Relaxed structures: In0.3125Ga0.6875As0.3125Sb0.6875/In0.125Al0.875Sb on GaSb(001)

Each layer is strained to the substrate's lattice, and an alloy is one quasirandom cell.

A superlattice of the two layers (Al20As6Ga17In11Sb42), relaxed in r2SCAN:
96
Lattice="8.6394 0 0 0 8.6394 0 0 0 37.1788" pbc="T T T"
Ga 0.038 4.355 0.629
Ga 4.298 4.344 0.669
Ga 4.367 8.592 0.804
In 8.597 8.601 0.785
Sb 6.493 4.393 2.096
Sb 2.161 4.332 2.204
As 6.389 8.532 2.24
Sb 2.249 0.001 2.412
In 6.467 2.098 3.695
Ga 6.449 6.51 3.672
Ga 2.18 2.25 3.842
Ga 2.182 6.405 3.808
Sb 8.606 6.393 5.213
Sb 4.347 6.384 5.29
Sb 0.045 2.266 5.377
Sb 4.285 2.279 5.408
Ga 8.555 4.398 6.944
In 0.039 8.585 6.884
In 4.274 8.614 6.942
Ga 4.419 4.374 6.992
As 6.495 4.442 8.37
Sb 2.158 4.357 8.452
Sb 6.502 8.534 8.559
Sb 2.126 8.625 8.679
In 6.557 2.313 9.924
Ga 2.072 2.227 10.049
Ga 6.48 6.339 9.995
Ga 2.166 6.428 10.1
As 8.624 6.346 11.352
As 4.339 6.437 11.404
Sb 4.267 2.167 11.516
As 0.053 2.279 11.461
Ga 0.03 4.353 12.815
In 8.567 8.592 12.811
Ga 4.301 4.44 12.857
Ga 4.391 8.485 12.88
Sb 6.482 4.407 14.292
As 6.395 8.507 14.335
Sb 2.168 4.357 14.381
Sb 2.234 8.605 14.419
In 6.427 2.061 15.812
Ga 6.454 6.538 15.841
Ga 2.2 2.177 15.889
Ga 2.162 6.467 15.936
Sb 0.065 2.219 17.415
Sb 8.615 6.434 17.37
Sb 4.32 6.483 17.443
Sb 4.244 2.152 17.547
Al 0.008 4.345 18.991
Al 4.306 4.351 19.031
Al 4.275 8.605 19.044
In 0.038 8.628 19.055
Sb 6.488 4.402 20.53
Sb 2.147 4.341 20.601
Sb 6.39 8.558 20.611
Sb 2.245 8.626 20.734
Al 2.17 2.193 22.196
In 6.465 2.18 22.202
Al 2.165 6.451 22.229
Al 6.469 6.462 22.198
Sb 0.082 2.165 23.822
Sb 4.232 2.174 23.845
Sb 4.325 6.463 23.774
Sb 8.629 6.476 23.759
Al 0.007 4.334 25.34
Al 4.312 4.335 25.346
Al 0.009 8.626 25.333
Al 4.308 8.623 25.338
Sb 6.481 0 26.884
Sb 2.167 4.331 26.885
Sb 6.472 4.32 26.873
Sb 2.156 8.63 26.898
Al 2.172 2.17 28.428
Al 6.468 2.17 28.431
Al 2.17 6.472 28.43
Al 6.468 6.469 28.433
Sb 0.003 2.246 29.949
Sb 0.011 6.392 29.94
Sb 4.319 2.154 30.003
Sb 4.307 6.483 29.991
Al 4.301 4.326 31.539
Al 0.029 4.326 31.587
In 0.018 8.633 31.573
Al 4.307 8.63 31.555
Sb 6.462 4.401 33.06
Sb 2.255 0.014 33.222
Sb 2.192 4.306 33.164
Sb 6.391 8.556 33.158
In 6.441 2.188 34.74
Al 6.444 6.45 34.735
Al 2.199 6.475 34.717
Al 2.209 2.163 34.77
Sb 0.012 6.431 36.205
Sb 0.075 2.207 36.319
Sb 4.311 6.492 36.331
Sb 4.258 2.127 36.45
